Relaxed surfaces of W (Im-3m)

Miller indices refer to the conventional cell with roughly a = 3.2 Å. A slab's termination, or an adsorbate's site, needn't be the most stable one. Unless it was free, the lattice is the bulk crystal's, which may come from another functional.

A (110) slab (W7), relaxed in r2SCAN:
7
Lattice="2.7443 0 0 -0.9148 2.5874 0 0 0 28.1844" pbc="T T F"
W 0 0 7.445
W 0.915 1.294 9.606
W 0 0 11.853
W 0.915 1.294 14.092
W 0 0 16.332
W 0.915 1.294 18.578
W 0 0 20.739

A (211) slab (W12), relaxed in r2SCAN:
12
Lattice="2.7443 0 0 0 4.4815 0 0 0 28.9705" pbc="T T F"
W 2.663 0 7.549
W 0.896 2.241 8.643
W 1.855 0 9.956
W 0.011 2.241 11.238
W 0.914 0 12.566
W 1.82 2.241 13.839
W 0.01 0 15.132
W 0.915 2.241 16.405
W 1.819 0 17.732
W 2.719 2.241 19.015
W 0.933 0 20.327
W 1.911 2.241 21.421

A (310) slab (W16), relaxed in r2SCAN:
16
Lattice="3.1689 0 0 -1.5844 5.0104 0 0 0 29.7712" pbc="T T F"
W 1.585 4.939 7.57
W 0.001 3.057 8.375
W 1.585 1.014 9.357
W 1.585 4.002 10.392
W 0 1.992 11.375
W 0 5.008 12.381
W 1.584 3.006 13.385
W 0 1.001 14.383
W 0 4.009 15.388
W 1.584 2.005 16.386
W 0 0.003 17.39
W 0 3.018 18.397
W 1.584 1.009 19.379
W 1.584 3.996 20.414
W -0.001 1.954 21.396
W 1.584 0.071 22.201

A (411) slab (W21), relaxed in r2SCAN:
21
Lattice="4.4815 0 0 -2.2407 4.7533 0 0 0 29.6782" pbc="T T F"
W 2.241 4.712 7.567
W 2.241 2.2 8.215
W 0 4.229 8.838
W 0 1.579 9.572
W 2.241 3.66 10.382
W 2.241 1.032 11.113
W 0 3.158 11.857
W 0 0.528 12.593
W 2.241 2.637 13.353
W 0 4.751 14.095
W 0 2.113 14.839
W 2.241 4.227 15.583
W 2.241 1.588 16.325
W 0 3.697 17.085
W 0 1.067 17.821
W 2.241 3.193 18.565
W 2.241 0.565 19.296
W 0 2.646 20.106
W 2.241 4.75 20.84
W 2.241 2.025 21.463
W 0 4.266 22.111

A (431) slab (W25), relaxed in r2SCAN:
25
Lattice="2.7443 0 0 0.9148 9.3289 0 0 0 29.6552" pbc="T T F"
W 3.592 9.241 7.559
W 1.771 6.799 8.089
W 2.742 4.313 8.682
W 0.93 1.815 9.189
W 2.747 8.608 9.869
W 0.911 6.096 10.477
W 1.858 3.584 11.086
W 2.765 1.087 11.702
W 1.825 7.894 12.362
W 2.736 5.373 12.971
W 0.914 2.861 13.586
W 1.822 0.359 14.208
W 0.915 7.176 14.828
W 1.837 4.664 15.447
W 2.745 2.162 16.069
W 1.838 8.98 16.684
W 2.749 6.458 17.294
W 0.894 3.936 17.953
W 1.801 1.439 18.569
W 0.918 8.256 19.178
W 1.827 5.744 19.786
W 2.729 3.208 20.466
W 0.917 0.71 20.973
W 2.802 7.554 21.567
W 0.981 5.112 22.096

A (431) slab (W50), relaxed in r2SCAN:
50
Lattice="2.7443 0 0 -0.9148 18.6578 0 0 0 30.2766" pbc="T T F"
W 1.756 18.548 7.564
W -0.051 16.107 8.104
W 1.749 6.747 8.164
W -0.056 4.28 8.698
W 0.917 13.647 8.692
W 0.943 1.795 9.188
W 1.818 11.15 9.31
W 0.01 8.64 9.801
W 0.918 17.929 9.878
W 0.924 6.106 10.466
W 1.823 15.415 10.498
W 1.853 3.585 11.079
W 0.002 12.912 11.106
W 0.023 1.081 11.708
W 0.94 10.408 11.702
W 1.85 7.907 12.309
W -0.002 17.221 12.374
W -0.004 5.38 12.963
W 0.908 14.703 12.994
W 0.91 2.86 13.584
W 1.824 12.19 13.594
W 1.82 0.353 14.215
W 0.002 9.684 14.201
W 0.91 7.18 14.811
W 1.827 16.501 14.846
W 1.832 4.668 15.431
W 0.005 13.99 15.465
W 0.01 2.158 16.062
W 0.913 11.485 16.075
W 1.835 8.979 16.682
W 0.005 18.309 16.692
W 0.007 6.466 17.283
W 0.918 15.789 17.314
W 0.917 3.949 17.902
W 1.809 13.262 17.967
W 1.806 1.431 18.568
W -0.025 10.761 18.575
W 0.913 8.257 19.17
W 1.807 17.584 19.198
W 1.836 5.754 19.779
W -0.009 15.064 19.81
W -0.003 3.24 20.399
W 0.905 12.53 20.475
W 1.842 10.02 20.967
W 0.886 0.716 21.088
W -0.002 7.522 21.585
W 0.971 16.889 21.579
W 1.91 14.423 22.112
W 0.965 5.062 22.173
W 1.903 2.622 22.712

A (321) slab (W19), relaxed in r2SCAN:
19
Lattice="2.7443 0 0 -0.9148 6.8455 0 0 0 29.9845" pbc="T T F"
W 1.748 6.792 7.556
W -0.055 4.393 8.313
W 0.937 1.965 9.023
W 0.92 6.36 9.912
W 1.852 3.912 10.748
W 0.023 1.472 11.593
W -0.003 5.865 12.466
W 0.911 3.416 13.306
W 1.826 0.977 14.15
W 1.83 5.379 14.992
W 0.004 2.934 15.835
W 0.919 0.496 16.678
W 0.918 4.892 17.519
W 1.807 2.439 18.392
W 2.722 0 19.236
W -0.005 4.397 20.073
W 0.893 1.947 20.962
W 0.969 6.365 21.672
W 1.912 3.966 22.428

A (210) slab (W44), relaxed in r2SCAN:
44
Lattice="3.1689 0 0 0 14.1716 0 0 0 30.3288" pbc="T T F"
W 0 14.051 7.584
W 1.584 12.075 8.152
W 1.584 4.856 8.251
W 0 2.886 8.803
W 0 9.957 8.865
W 1.584 0.712 9.485
W 1.584 7.811 9.506
W 0 5.684 10.169
W 0 12.739 10.25
W 1.584 3.528 10.922
W 1.584 10.612 10.915
W 0 1.403 11.624
W 0 8.484 11.605
W 1.584 6.37 12.321
W 1.584 13.455 12.351
W 0 4.25 13.03
W 0 11.327 13.056
W 1.584 2.126 13.749
W 1.584 9.21 13.745
W 0 7.091 14.448
W 0 14.169 14.461
W 1.584 4.963 15.152
W 1.584 12.043 15.177
W 0 2.837 15.868
W 0 9.915 15.881
W 1.584 0.709 16.579
W 1.584 7.796 16.584
W 0 5.679 17.273
W 0 12.756 17.299
W 1.584 3.551 17.978
W 1.584 10.636 18.007
W 0 1.432 18.705
W 0 8.522 18.724
W 1.584 6.394 19.414
W 1.584 13.478 19.406
W 0 4.266 20.079
W 0 11.322 20.16
W 1.584 2.122 20.844
W 1.584 9.195 20.822
W 0 7.049 21.464
W 0 14.12 21.526
W 1.584 12.149 22.078
W 1.584 4.931 22.177
W 0 2.955 22.744
